Relaxed structures from a DFT study of an adlayer of MoCp on Mo/N-terminated β-Mo2N(001)

They can include metastable forms and reference structures, such as a clean host or a free molecule. Learned potentials proposed many of the starting structures, and made any amorphous part.

A slab (C10H10Mo110N54), relaxed in rev-vdW-DF2 with the first 108 atoms held:
184
Lattice="12.7318 0 0 0 12.7318 0 0 0 30" pbc="T T F"
Mo 2.132 0 6
Mo 6.376 0 6
Mo 10.62 0 6
Mo 2.132 4.244 6
Mo 6.376 4.244 6
Mo 10.62 4.244 6
Mo 2.132 8.488 6
Mo 6.376 8.488 6
Mo 10.62 8.488 6
N 0.01 0 6.094
N 4.254 0 6.094
N 8.498 0 6.094
N 0.01 4.244 6.094
N 4.254 4.244 6.094
N 8.498 4.244 6.094
N 0.01 8.488 6.094
N 4.254 8.488 6.094
N 8.498 8.488 6.094
Mo 0.01 2.122 6.189
Mo 4.254 2.122 6.189
Mo 8.498 2.122 6.189
Mo 0.01 6.366 6.189
Mo 4.254 6.366 6.189
Mo 8.498 6.366 6.189
Mo 0.01 10.61 6.189
Mo 4.254 10.61 6.189
Mo 8.498 10.61 6.189
Mo 2.132 2.122 7.997
Mo 6.376 2.122 7.997
Mo 10.62 2.122 7.997
Mo 2.132 6.366 7.997
Mo 6.376 6.366 7.997
Mo 10.62 6.366 7.997
Mo 2.132 10.61 7.997
Mo 6.376 10.61 7.997
Mo 10.62 10.61 7.997
N 2.132 0 8.091
N 6.376 0 8.091
N 10.62 0 8.091
N 2.132 4.244 8.091
N 6.376 4.244 8.091
N 10.62 4.244 8.091
N 2.132 8.488 8.091
N 6.376 8.488 8.091
N 10.62 8.488 8.091
Mo 0.01 0 8.185
Mo 4.254 0 8.185
Mo 8.498 0 8.185
Mo 0.01 4.244 8.185
Mo 4.254 4.244 8.185
Mo 8.498 4.244 8.185
Mo 0.01 8.488 8.185
Mo 4.254 8.488 8.185
Mo 8.498 8.488 8.185
Mo 0.01 2.122 9.993
Mo 4.254 2.122 9.993
Mo 8.498 2.122 9.993
Mo 0.01 6.366 9.993
Mo 4.254 6.366 9.993
Mo 8.498 6.366 9.993
Mo 0.01 10.61 9.993
Mo 4.254 10.61 9.993
Mo 8.498 10.61 9.993
N 2.132 2.122 10.088
N 6.376 2.122 10.088
N 10.62 2.122 10.088
N 2.132 6.366 10.088
N 6.376 6.366 10.088
N 10.62 6.366 10.088
N 2.132 10.61 10.088
N 6.376 10.61 10.088
N 10.62 10.61 10.088
Mo 2.132 0 10.182
Mo 6.376 0 10.182
Mo 10.62 0 10.182
Mo 2.132 4.244 10.182
Mo 6.376 4.244 10.182
Mo 10.62 4.244 10.182
Mo 2.132 8.488 10.182
Mo 6.376 8.488 10.182
Mo 10.62 8.488 10.182
Mo 0.01 0 11.99
Mo 4.254 0 11.99
Mo 8.498 0 11.99
Mo 0.01 4.244 11.99
Mo 4.254 4.244 11.99
Mo 8.498 4.244 11.99
Mo 0.01 8.488 11.99
Mo 4.254 8.488 11.99
Mo 8.498 8.488 11.99
N 0.01 2.122 12.084
N 4.254 2.122 12.084
N 8.498 2.122 12.084
N 0.01 6.366 12.084
N 4.254 6.366 12.084
N 8.498 6.366 12.084
N 0.01 10.61 12.084
N 4.254 10.61 12.084
N 8.498 10.61 12.084
Mo 2.132 2.122 12.178
Mo 6.376 2.122 12.178
Mo 10.62 2.122 12.178
Mo 2.132 6.366 12.178
Mo 6.376 6.366 12.178
Mo 10.62 6.366 12.178
Mo 2.132 10.61 12.178
Mo 6.376 10.61 12.178
Mo 10.62 10.61 12.178
Mo 10.62 0.098 14.032
N 0.011 4.244 14.044
N 8.496 4.244 14.044
Mo 10.62 8.39 14.031
N 0.015 0.005 14.052
N 8.492 0.005 14.052
Mo 2.14 4.244 14.136
N 4.254 4.244 14.051
Mo 6.368 4.244 14.136
Mo 10.62 4.244 14.131
N 0.015 8.483 14.052
N 4.254 8.494 14.064
N 8.493 8.483 14.052
N 4.254 12.725 14.064
Mo 8.516 2.132 14.245
Mo 12.723 2.132 14.245
Mo 8.516 6.356 14.245
Mo 12.724 6.356 14.245
Mo 2.12 8.517 14.186
Mo 6.389 8.517 14.186
Mo 0.114 10.61 14.222
Mo 8.394 10.61 14.222
Mo 2.12 12.702 14.186
Mo 6.388 12.702 14.186
Mo 4.254 2.118 14.267
Mo 4.254 6.37 14.267
Mo 4.254 10.61 14.253
Mo 10.62 10.609 15.944
Mo 2.129 2.133 15.971
Mo 6.379 2.133 15.971
Mo 10.62 2.125 15.961
Mo 8.51 4.244 16.034
Mo 12.73 4.244 16.034
Mo 2.129 6.355 15.972
Mo 6.379 6.355 15.971
Mo 10.62 6.364 15.961
Mo 4.254 0.02 16.061
N 10.62 0.097 16.135
Mo 4.254 4.244 16.051
N 10.62 8.391 16.133
Mo 0.027 8.54 16.1
Mo 4.254 8.469 16.061
Mo 8.48 8.54 16.1
Mo 2.07 10.61 16.097
Mo 6.438 10.611 16.097
Mo 0.027 12.68 16.1
Mo 8.482 12.679 16.1
N 2.154 0.039 16.333
N 6.354 0.039 16.333
N 2.126 4.244 16.295
N 6.383 4.244 16.295
N 10.62 4.244 16.307
N 2.155 8.45 16.334
N 6.353 8.45 16.333
Mo 8.969 10.609 17.802
Mo 12.271 10.611 17.803
H 2.72 10.607 18.258
H 5.788 10.615 18.258
C 1.688 10.611 18.671
C 6.82 10.612 18.671
H 1.329 0.077 19.034
H 7.189 0.075 19.045
H 1.32 8.416 19.047
H 7.178 8.413 19.035
C 1.007 9.447 19.188
C 7.495 9.442 19.181
C 1.012 11.78 19.18
C 7.501 11.776 19.186
C 8.575 9.891 19.999
C 12.662 9.905 20.003
C 8.578 11.317 20.002
C 12.665 11.331 19.998
H 9.283 9.249 20.517
H 11.951 9.27 20.525
H 9.29 11.953 20.524
H 11.956 11.973 20.516

A slab (C10H10Mo110N54), relaxed in rev-vdW-DF2 with the first 108 atoms held:
184
Lattice="12.7318 0 0 0 12.7318 0 0 0 30" pbc="T T F"
Mo 2.132 0 6
Mo 6.376 0 6
Mo 10.62 0 6
Mo 2.132 4.244 6
Mo 6.376 4.244 6
Mo 10.62 4.244 6
Mo 2.132 8.488 6
Mo 6.376 8.488 6
Mo 10.62 8.488 6
N 0.01 0 6.094
N 4.254 0 6.094
N 8.498 0 6.094
N 0.01 4.244 6.094
N 4.254 4.244 6.094
N 8.498 4.244 6.094
N 0.01 8.488 6.094
N 4.254 8.488 6.094
N 8.498 8.488 6.094
Mo 0.01 2.122 6.189
Mo 4.254 2.122 6.189
Mo 8.498 2.122 6.189
Mo 0.01 6.366 6.189
Mo 4.254 6.366 6.189
Mo 8.498 6.366 6.189
Mo 0.01 10.61 6.189
Mo 4.254 10.61 6.189
Mo 8.498 10.61 6.189
Mo 2.132 2.122 7.997
Mo 6.376 2.122 7.997
Mo 10.62 2.122 7.997
Mo 2.132 6.366 7.997
Mo 6.376 6.366 7.997
Mo 10.62 6.366 7.997
Mo 2.132 10.61 7.997
Mo 6.376 10.61 7.997
Mo 10.62 10.61 7.997
N 2.132 0 8.091
N 6.376 0 8.091
N 10.62 0 8.091
N 2.132 4.244 8.091
N 6.376 4.244 8.091
N 10.62 4.244 8.091
N 2.132 8.488 8.091
N 6.376 8.488 8.091
N 10.62 8.488 8.091
Mo 0.01 0 8.185
Mo 4.254 0 8.185
Mo 8.498 0 8.185
Mo 0.01 4.244 8.185
Mo 4.254 4.244 8.185
Mo 8.498 4.244 8.185
Mo 0.01 8.488 8.185
Mo 4.254 8.488 8.185
Mo 8.498 8.488 8.185
Mo 0.01 2.122 9.993
Mo 4.254 2.122 9.993
Mo 8.498 2.122 9.993
Mo 0.01 6.366 9.993
Mo 4.254 6.366 9.993
Mo 8.498 6.366 9.993
Mo 0.01 10.61 9.993
Mo 4.254 10.61 9.993
Mo 8.498 10.61 9.993
N 2.132 2.122 10.088
N 6.376 2.122 10.088
N 10.62 2.122 10.088
N 2.132 6.366 10.088
N 6.376 6.366 10.088
N 10.62 6.366 10.088
N 2.132 10.61 10.088
N 6.376 10.61 10.088
N 10.62 10.61 10.088
Mo 2.132 0 10.182
Mo 6.376 0 10.182
Mo 10.62 0 10.182
Mo 2.132 4.244 10.182
Mo 6.376 4.244 10.182
Mo 10.62 4.244 10.182
Mo 2.132 8.488 10.182
Mo 6.376 8.488 10.182
Mo 10.62 8.488 10.182
Mo 0.01 0 11.99
Mo 4.254 0 11.99
Mo 8.498 0 11.99
Mo 0.01 4.244 11.99
Mo 4.254 4.244 11.99
Mo 8.498 4.244 11.99
Mo 0.01 8.488 11.99
Mo 4.254 8.488 11.99
Mo 8.498 8.488 11.99
N 0.01 2.122 12.084
N 4.254 2.122 12.084
N 8.498 2.122 12.084
N 0.01 6.366 12.084
N 4.254 6.366 12.084
N 8.498 6.366 12.084
N 0.01 10.61 12.084
N 4.254 10.61 12.084
N 8.498 10.61 12.084
Mo 2.132 2.122 12.178
Mo 6.376 2.122 12.178
Mo 10.62 2.122 12.178
Mo 2.132 6.366 12.178
Mo 6.376 6.366 12.178
Mo 10.62 6.366 12.178
Mo 2.132 10.61 12.178
Mo 6.376 10.61 12.178
Mo 10.62 10.61 12.178
N 4.249 4.243 14.04
N 4.245 8.484 14.048
N 0.011 12.724 14.047
N 8.493 12.73 14.046
Mo 6.365 0.026 14.098
N 0.002 4.243 14.053
Mo 2.112 4.21 14.097
Mo 6.378 4.256 14.146
N 8.5 4.25 14.053
Mo 10.632 4.258 14.149
N 0.005 8.487 14.05
Mo 2.13 8.525 14.093
Mo 6.356 8.451 14.128
N 8.497 8.483 14.051
N 4.247 12.729 14.056
Mo 10.612 12.722 14.139
Mo 0.028 2.103 14.239
Mo 4.251 2.133 14.24
Mo 8.485 2.123 14.249
Mo 4.319 6.353 14.224
Mo 8.435 6.363 14.24
Mo 10.637 8.49 14.159
Mo 8.556 10.607 14.23
Mo 12.708 10.618 14.227
Mo 2.149 12.725 14.159
Mo 0.014 6.363 14.278
Mo 4.247 10.613 14.278
Mo 0.006 0.019 16.035
Mo 8.549 0.019 16.045
Mo 2.119 2.137 15.98
Mo 6.377 2.113 15.974
Mo 10.601 2.112 15.961
Mo 4.292 4.215 16.032
Mo 8.48 4.214 16.047
Mo 6.385 6.357 15.99
Mo 8.517 8.482 16.043
Mo 10.604 10.625 15.978
Mo 12.728 4.237 16.092
Mo 2.132 6.363 16.06
Mo 10.617 6.357 16.072
Mo 4.306 8.523 16.088
Mo 12.707 8.455 16.087
Mo 2.147 10.601 16.062
Mo 6.394 10.625 16.071
Mo 4.221 12.73 16.098
N 6.439 0.052 16.226
N 2.191 4.198 16.232
N 2.172 8.493 16.191
N 10.645 -0.001 16.326
N 2.103 0.05 16.301
N 6.382 4.242 16.333
N 10.59 4.189 16.279
N 6.45 8.429 16.28
N 10.606 8.546 16.306
Mo 0.209 6.343 17.647
Mo 4.47 10.627 17.651
H 9.854 6.343 18.25
H 1.371 10.532 18.246
C 10.88 6.34 18.679
C 2.396 10.554 18.675
H 2.846 8.36 18.939
H 11.266 4.143 19.011
H 11.264 8.536 19.024
H 2.727 0.02 19.058
C 3.129 9.395 19.121
C 11.579 5.173 19.152
C 11.581 7.505 19.156
C 3.064 11.726 19.177
C 12.714 5.625 19.888
C 12.715 7.049 19.892
C 4.247 9.862 19.874
C 4.209 11.286 19.905
H 0.734 4.989 20.347
H 5.017 9.237 20.32
H 0.73 7.684 20.363
H 4.945 11.93 20.379

A slab (C10H10Mo110N54), relaxed in rev-vdW-DF2 with the first 108 atoms held:
184
Lattice="12.7318 0 0 0 12.7318 0 0 0 30" pbc="T T F"
Mo 2.132 0 6
Mo 6.376 0 6
Mo 10.62 0 6
Mo 2.132 4.244 6
Mo 6.376 4.244 6
Mo 10.62 4.244 6
Mo 2.132 8.488 6
Mo 6.376 8.488 6
Mo 10.62 8.488 6
N 0.01 0 6.094
N 4.254 0 6.094
N 8.498 0 6.094
N 0.01 4.244 6.094
N 4.254 4.244 6.094
N 8.498 4.244 6.094
N 0.01 8.488 6.094
N 4.254 8.488 6.094
N 8.498 8.488 6.094
Mo 0.01 2.122 6.189
Mo 4.254 2.122 6.189
Mo 8.498 2.122 6.189
Mo 0.01 6.366 6.189
Mo 4.254 6.366 6.189
Mo 8.498 6.366 6.189
Mo 0.01 10.61 6.189
Mo 4.254 10.61 6.189
Mo 8.498 10.61 6.189
Mo 2.132 2.122 7.997
Mo 6.376 2.122 7.997
Mo 10.62 2.122 7.997
Mo 2.132 6.366 7.997
Mo 6.376 6.366 7.997
Mo 10.62 6.366 7.997
Mo 2.132 10.61 7.997
Mo 6.376 10.61 7.997
Mo 10.62 10.61 7.997
N 2.132 0 8.091
N 6.376 0 8.091
N 10.62 0 8.091
N 2.132 4.244 8.091
N 6.376 4.244 8.091
N 10.62 4.244 8.091
N 2.132 8.488 8.091
N 6.376 8.488 8.091
N 10.62 8.488 8.091
Mo 0.01 0 8.185
Mo 4.254 0 8.185
Mo 8.498 0 8.185
Mo 0.01 4.244 8.185
Mo 4.254 4.244 8.185
Mo 8.498 4.244 8.185
Mo 0.01 8.488 8.185
Mo 4.254 8.488 8.185
Mo 8.498 8.488 8.185
Mo 0.01 2.122 9.993
Mo 4.254 2.122 9.993
Mo 8.498 2.122 9.993
Mo 0.01 6.366 9.993
Mo 4.254 6.366 9.993
Mo 8.498 6.366 9.993
Mo 0.01 10.61 9.993
Mo 4.254 10.61 9.993
Mo 8.498 10.61 9.993
N 2.132 2.122 10.088
N 6.376 2.122 10.088
N 10.62 2.122 10.088
N 2.132 6.366 10.088
N 6.376 6.366 10.088
N 10.62 6.366 10.088
N 2.132 10.61 10.088
N 6.376 10.61 10.088
N 10.62 10.61 10.088
Mo 2.132 0 10.182
Mo 6.376 0 10.182
Mo 10.62 0 10.182
Mo 2.132 4.244 10.182
Mo 6.376 4.244 10.182
Mo 10.62 4.244 10.182
Mo 2.132 8.488 10.182
Mo 6.376 8.488 10.182
Mo 10.62 8.488 10.182
Mo 0.01 0 11.99
Mo 4.254 0 11.99
Mo 8.498 0 11.99
Mo 0.01 4.244 11.99
Mo 4.254 4.244 11.99
Mo 8.498 4.244 11.99
Mo 0.01 8.488 11.99
Mo 4.254 8.488 11.99
Mo 8.498 8.488 11.99
N 0.01 2.122 12.084
N 4.254 2.122 12.084
N 8.498 2.122 12.084
N 0.01 6.366 12.084
N 4.254 6.366 12.084
N 8.498 6.366 12.084
N 0.01 10.61 12.084
N 4.254 10.61 12.084
N 8.498 10.61 12.084
Mo 2.132 2.122 12.178
Mo 6.376 2.122 12.178
Mo 10.62 2.122 12.178
Mo 2.132 6.366 12.178
Mo 6.376 6.366 12.178
Mo 10.62 6.366 12.178
Mo 2.132 10.61 12.178
Mo 6.376 10.61 12.178
Mo 10.62 10.61 12.178
N 0.007 0 14.048
N 4.254 0.001 14.011
N 8.502 0 14.048
Mo 2.144 0.001 14.09
Mo 6.364 0.001 14.09
N 0.012 4.24 14.052
Mo 2.147 4.245 14.137
N 4.254 4.242 14.062
Mo 6.362 4.245 14.138
N 8.495 4.24 14.052
Mo 10.62 4.222 14.149
N 0.012 8.492 14.052
Mo 2.146 8.487 14.139
N 4.254 8.49 14.062
Mo 6.362 8.487 14.138
N 8.495 8.492 14.052
Mo 10.62 8.511 14.149
Mo 10.619 0 14.169
Mo 4.254 2.126 14.246
Mo 8.554 2.124 14.235
Mo 12.685 2.125 14.235
Mo 4.254 6.366 14.23
Mo 4.254 10.606 14.246
Mo 8.554 10.607 14.236
Mo 12.686 10.607 14.235
Mo 0.047 6.366 14.262
Mo 8.461 6.366 14.262
Mo 8.534 -0.001 16.042
Mo 12.705 -0.001 16.042
Mo 10.619 2.122 15.977
Mo 8.518 4.258 16.049
Mo 12.722 4.257 16.049
Mo 2.096 6.366 15.965
Mo 6.412 6.366 15.965
Mo 10.62 6.367 15.953
Mo 8.518 8.477 16.05
Mo 12.723 8.478 16.05
Mo 10.62 10.61 15.977
Mo 4.254 0 16.122
Mo 2.188 2.116 16.052
Mo 6.319 2.115 16.053
Mo 4.255 4.153 16.106
Mo 4.253 8.579 16.106
Mo 2.189 10.616 16.053
Mo 6.319 10.616 16.053
N 2.04 0 16.201
N 6.467 0 16.2
N 10.62 4.242 16.322
N 2.104 4.271 16.273
N 6.405 4.27 16.273
N 2.103 8.462 16.274
N 6.404 8.461 16.274
N 10.62 8.492 16.322
N 10.62 0.001 16.355
Mo 4.253 1.857 17.826
Mo 4.255 10.875 17.827
H 4.27 4.994 18.23
H 4.238 7.737 18.235
C 4.263 3.983 18.69
C 4.244 8.749 18.695
H 2.063 3.627 19.048
H 6.459 3.602 19.049
H 2.049 9.131 19.05
H 6.443 9.105 19.053
C 3.093 3.323 19.216
C 5.426 3.309 19.216
C 3.081 9.423 19.218
C 5.414 9.409 19.22
C 3.54 2.246 20.033
C 4.966 2.237 20.033
C 3.541 10.496 20.034
C 4.967 10.488 20.035
H 2.9 1.532 20.546
H 5.597 1.516 20.548
H 2.909 11.218 20.547
H 5.607 11.203 20.547

A slab (C15H15Mo111N54), relaxed in rev-vdW-DF2 with the first 108 atoms held:
195
Lattice="12.7318 0 0 0 12.7318 0 0 0 30" pbc="T T F"
Mo 2.132 0 6
Mo 6.376 0 6
Mo 10.62 0 6
Mo 2.132 4.244 6
Mo 6.376 4.244 6
Mo 10.62 4.244 6
Mo 2.132 8.488 6
Mo 6.376 8.488 6
Mo 10.62 8.488 6
N 0.01 0 6.094
N 4.254 0 6.094
N 8.498 0 6.094
N 0.01 4.244 6.094
N 4.254 4.244 6.094
N 8.498 4.244 6.094
N 0.01 8.488 6.094
N 4.254 8.488 6.094
N 8.498 8.488 6.094
Mo 0.01 2.122 6.189
Mo 4.254 2.122 6.189
Mo 8.498 2.122 6.189
Mo 0.01 6.366 6.189
Mo 4.254 6.366 6.189
Mo 8.498 6.366 6.189
Mo 0.01 10.61 6.189
Mo 4.254 10.61 6.189
Mo 8.498 10.61 6.189
Mo 2.132 2.122 7.997
Mo 6.376 2.122 7.997
Mo 10.62 2.122 7.997
Mo 2.132 6.366 7.997
Mo 6.376 6.366 7.997
Mo 10.62 6.366 7.997
Mo 2.132 10.61 7.997
Mo 6.376 10.61 7.997
Mo 10.62 10.61 7.997
N 2.132 0 8.091
N 6.376 0 8.091
N 10.62 0 8.091
N 2.132 4.244 8.091
N 6.376 4.244 8.091
N 10.62 4.244 8.091
N 2.132 8.488 8.091
N 6.376 8.488 8.091
N 10.62 8.488 8.091
Mo 0.01 0 8.185
Mo 4.254 0 8.185
Mo 8.498 0 8.185
Mo 0.01 4.244 8.185
Mo 4.254 4.244 8.185
Mo 8.498 4.244 8.185
Mo 0.01 8.488 8.185
Mo 4.254 8.488 8.185
Mo 8.498 8.488 8.185
Mo 0.01 2.122 9.993
Mo 4.254 2.122 9.993
Mo 8.498 2.122 9.993
Mo 0.01 6.366 9.993
Mo 4.254 6.366 9.993
Mo 8.498 6.366 9.993
Mo 0.01 10.61 9.993
Mo 4.254 10.61 9.993
Mo 8.498 10.61 9.993
N 2.132 2.122 10.088
N 6.376 2.122 10.088
N 10.62 2.122 10.088
N 2.132 6.366 10.088
N 6.376 6.366 10.088
N 10.62 6.366 10.088
N 2.132 10.61 10.088
N 6.376 10.61 10.088
N 10.62 10.61 10.088
Mo 2.132 0 10.182
Mo 6.376 0 10.182
Mo 10.62 0 10.182
Mo 2.132 4.244 10.182
Mo 6.376 4.244 10.182
Mo 10.62 4.244 10.182
Mo 2.132 8.488 10.182
Mo 6.376 8.488 10.182
Mo 10.62 8.488 10.182
Mo 0.01 0 11.99
Mo 4.254 0 11.99
Mo 8.498 0 11.99
Mo 0.01 4.244 11.99
Mo 4.254 4.244 11.99
Mo 8.498 4.244 11.99
Mo 0.01 8.488 11.99
Mo 4.254 8.488 11.99
Mo 8.498 8.488 11.99
N 0.01 2.122 12.084
N 4.254 2.122 12.084
N 8.498 2.122 12.084
N 0.01 6.366 12.084
N 4.254 6.366 12.084
N 8.498 6.366 12.084
N 0.01 10.61 12.084
N 4.254 10.61 12.084
N 8.498 10.61 12.084
Mo 2.132 2.122 12.178
Mo 6.376 2.122 12.178
Mo 10.62 2.122 12.178
Mo 2.132 6.366 12.178
Mo 6.376 6.366 12.178
Mo 10.62 6.366 12.178
Mo 2.132 10.61 12.178
Mo 6.376 10.61 12.178
Mo 10.62 10.61 12.178
Mo 10.618 4.181 13.928
N 0.004 0.008 14.041
N 8.493 0.003 14.037
N 0.007 8.495 14.049
Mo 10.619 8.569 14.041
Mo 2.133 0.016 14.142
N 4.248 0.002 14.056
Mo 6.369 0.014 14.135
N 4.255 4.248 14.059
N 8.497 4.244 14.075
N 0 4.251 14.075
N 4.251 8.48 14.055
N 8.492 8.492 14.062
Mo 10.617 12.713 14.099
Mo 8.491 2.131 14.247
Mo 2.121 4.247 14.157
Mo 6.39 4.26 14.175
Mo 0.107 6.371 14.234
Mo 4.241 6.373 14.243
Mo 8.422 6.362 14.229
Mo 2.114 8.462 14.169
Mo 6.388 8.451 14.18
Mo 12.71 10.623 14.246
Mo 0.022 2.131 14.259
Mo 4.247 2.124 14.263
Mo 4.248 10.607 14.259
Mo 8.532 10.621 14.25
Mo 0.003 0.009 16.024
Mo 8.51 0.017 16.021
Mo 2.138 2.114 15.976
Mo 6.367 2.111 15.978
Mo 10.6 2.158 16.014
N 10.635 4.267 15.968
Mo 2.134 10.62 15.958
Mo 6.379 10.626 15.962
Mo 10.592 10.64 15.962
Mo 4.249 4.246 16.051
Mo 0.129 4.323 16.129
Mo 8.422 4.287 16.148
Mo 2.028 6.355 16.063
Mo 6.427 6.375 16.089
Mo 10.617 6.376 16.058
Mo 0.038 8.436 16.113
Mo 8.517 8.404 16.108
Mo 4.269 8.529 16.051
N 10.629 8.606 16.139
Mo 4.259 12.713 16.053
N 2.129 0.003 16.309
N 6.385 0.007 16.301
N 10.619 0.024 16.297
N 6.327 4.211 16.348
N 2.183 8.509 16.311
N 6.376 8.538 16.314
N 2.203 4.214 16.363
Mo 8.813 6.241 17.933
Mo 10.782 4.037 17.999
Mo 12.208 6.392 17.985
H 5.611 6.531 18.046
H 0.296 9.442 18.06
C 6.624 6.483 18.534
C 0.122 8.501 18.639
H 10.138 1.068 18.674
H 0.024 1.754 18.662
H 7.103 8.673 18.846
H 2.205 7.679 18.917
C 10.569 1.961 19.12
C 11.952 2.306 19.142
H 6.745 4.298 19.073
C 7.313 7.633 19.081
C 7.118 5.309 19.213
C 1.152 7.646 19.178
H 10.679 8.712 19.153
C 11.626 8.203 19.315
C 9.864 2.95 19.869
C 12.103 3.495 19.91
H 8.791 2.958 20.042
H 0.314 3.982 20.13
C 8.101 5.739 20.147
C 8.228 7.154 20.055
C 0.543 6.818 20.154
C 11.893 7.147 20.239
C 10.817 3.882 20.372
H 8.912 7.769 20.636
H 1.049 6.048 20.732
H 8.633 5.104 20.845
H 11.173 6.705 20.918
H 10.613 4.724 21.021

A slab (C15H15Mo111N54), relaxed in rev-vdW-DF2 with the first 108 atoms held:
195
Lattice="12.7318 0 0 0 12.7318 0 0 0 30" pbc="T T F"
Mo 2.132 0 6
Mo 6.376 0 6
Mo 10.62 0 6
Mo 2.132 4.244 6
Mo 6.376 4.244 6
Mo 10.62 4.244 6
Mo 2.132 8.488 6
Mo 6.376 8.488 6
Mo 10.62 8.488 6
N 0.01 0 6.094
N 4.254 0 6.094
N 8.498 0 6.094
N 0.01 4.244 6.094
N 4.254 4.244 6.094
N 8.498 4.244 6.094
N 0.01 8.488 6.094
N 4.254 8.488 6.094
N 8.498 8.488 6.094
Mo 0.01 2.122 6.189
Mo 4.254 2.122 6.189
Mo 8.498 2.122 6.189
Mo 0.01 6.366 6.189
Mo 4.254 6.366 6.189
Mo 8.498 6.366 6.189
Mo 0.01 10.61 6.189
Mo 4.254 10.61 6.189
Mo 8.498 10.61 6.189
Mo 2.132 2.122 7.997
Mo 6.376 2.122 7.997
Mo 10.62 2.122 7.997
Mo 2.132 6.366 7.997
Mo 6.376 6.366 7.997
Mo 10.62 6.366 7.997
Mo 2.132 10.61 7.997
Mo 6.376 10.61 7.997
Mo 10.62 10.61 7.997
N 2.132 0 8.091
N 6.376 0 8.091
N 10.62 0 8.091
N 2.132 4.244 8.091
N 6.376 4.244 8.091
N 10.62 4.244 8.091
N 2.132 8.488 8.091
N 6.376 8.488 8.091
N 10.62 8.488 8.091
Mo 0.01 0 8.185
Mo 4.254 0 8.185
Mo 8.498 0 8.185
Mo 0.01 4.244 8.185
Mo 4.254 4.244 8.185
Mo 8.498 4.244 8.185
Mo 0.01 8.488 8.185
Mo 4.254 8.488 8.185
Mo 8.498 8.488 8.185
Mo 0.01 2.122 9.993
Mo 4.254 2.122 9.993
Mo 8.498 2.122 9.993
Mo 0.01 6.366 9.993
Mo 4.254 6.366 9.993
Mo 8.498 6.366 9.993
Mo 0.01 10.61 9.993
Mo 4.254 10.61 9.993
Mo 8.498 10.61 9.993
N 2.132 2.122 10.088
N 6.376 2.122 10.088
N 10.62 2.122 10.088
N 2.132 6.366 10.088
N 6.376 6.366 10.088
N 10.62 6.366 10.088
N 2.132 10.61 10.088
N 6.376 10.61 10.088
N 10.62 10.61 10.088
Mo 2.132 0 10.182
Mo 6.376 0 10.182
Mo 10.62 0 10.182
Mo 2.132 4.244 10.182
Mo 6.376 4.244 10.182
Mo 10.62 4.244 10.182
Mo 2.132 8.488 10.182
Mo 6.376 8.488 10.182
Mo 10.62 8.488 10.182
Mo 0.01 0 11.99
Mo 4.254 0 11.99
Mo 8.498 0 11.99
Mo 0.01 4.244 11.99
Mo 4.254 4.244 11.99
Mo 8.498 4.244 11.99
Mo 0.01 8.488 11.99
Mo 4.254 8.488 11.99
Mo 8.498 8.488 11.99
N 0.01 2.122 12.084
N 4.254 2.122 12.084
N 8.498 2.122 12.084
N 0.01 6.366 12.084
N 4.254 6.366 12.084
N 8.498 6.366 12.084
N 0.01 10.61 12.084
N 4.254 10.61 12.084
N 8.498 10.61 12.084
Mo 2.132 2.122 12.178
Mo 6.376 2.122 12.178
Mo 10.62 2.122 12.178
Mo 2.132 6.366 12.178
Mo 6.376 6.366 12.178
Mo 10.62 6.366 12.178
Mo 2.132 10.61 12.178
Mo 6.376 10.61 12.178
Mo 10.62 10.61 12.178
Mo 10.618 4.18 13.93
N 0.004 0.009 14.041
N 8.493 0.002 14.037
N 0.007 8.495 14.048
Mo 10.619 8.569 14.042
Mo 2.133 0.016 14.142
N 4.248 0.002 14.056
Mo 6.369 0.014 14.135
N 4.255 4.248 14.059
N 8.496 4.244 14.074
N -0.001 4.251 14.074
N 4.252 8.48 14.056
N 8.492 8.492 14.063
Mo 10.617 12.713 14.1
Mo 8.492 2.131 14.247
Mo 2.121 4.248 14.156
Mo 6.39 4.26 14.174
Mo 0.106 6.371 14.234
Mo 4.241 6.373 14.243
Mo 8.422 6.362 14.229
Mo 2.114 8.463 14.168
Mo 6.388 8.452 14.181
Mo 12.71 10.624 14.245
Mo 0.021 2.131 14.259
Mo 4.247 2.124 14.263
Mo 4.248 10.607 14.259
Mo 8.533 10.62 14.25
Mo 0.004 0.009 16.024
Mo 8.51 0.018 16.022
Mo 2.139 2.114 15.975
Mo 6.367 2.111 15.978
Mo 10.6 2.157 16.014
N 10.634 4.267 15.97
Mo 2.134 10.62 15.957
Mo 6.38 10.626 15.962
Mo 10.591 10.641 15.961
Mo 4.248 4.246 16.051
Mo 0.13 4.324 16.128
Mo 8.424 4.286 16.147
Mo 2.028 6.357 16.062
Mo 6.427 6.374 16.088
Mo 10.618 6.377 16.06
Mo 0.036 8.439 16.112
Mo 8.516 8.403 16.108
Mo 4.27 8.53 16.051
N 10.628 8.606 16.14
Mo 4.259 12.713 16.053
N 2.129 0.003 16.309
N 6.385 0.007 16.301
N 10.619 0.024 16.296
N 6.328 4.211 16.345
N 2.182 8.51 16.309
N 6.376 8.538 16.317
N 2.203 4.215 16.363
Mo 8.811 6.234 17.935
Mo 10.794 4.043 18.001
Mo 12.212 6.396 17.987
H 5.608 6.536 18.042
H 0.259 9.459 18.045
C 6.62 6.477 18.531
C 0.1 8.517 18.628
H 10.251 1.054 18.663
H 0.11 1.835 18.671
H 2.196 7.729 18.905
H 7.109 8.661 18.868
H 6.73 4.285 19.047
C 10.646 1.962 19.113
C 12.015 2.357 19.147
C 7.313 7.617 19.093
H 10.655 8.698 19.147
C 7.106 5.293 19.199
C 1.145 7.682 19.171
C 11.611 8.203 19.309
C 9.9 2.922 19.86
C 12.118 3.547 19.922
H 8.826 2.894 20.024
C 8.087 5.708 20.141
C 8.222 7.123 20.065
H 0.31 4.064 20.155
C 0.552 6.852 20.154
C 11.897 7.158 20.24
C 10.815 3.886 20.375
H 1.073 6.095 20.736
H 8.905 7.729 20.657
H 8.611 5.061 20.834
H 11.187 6.707 20.924
H 10.578 4.719 21.024
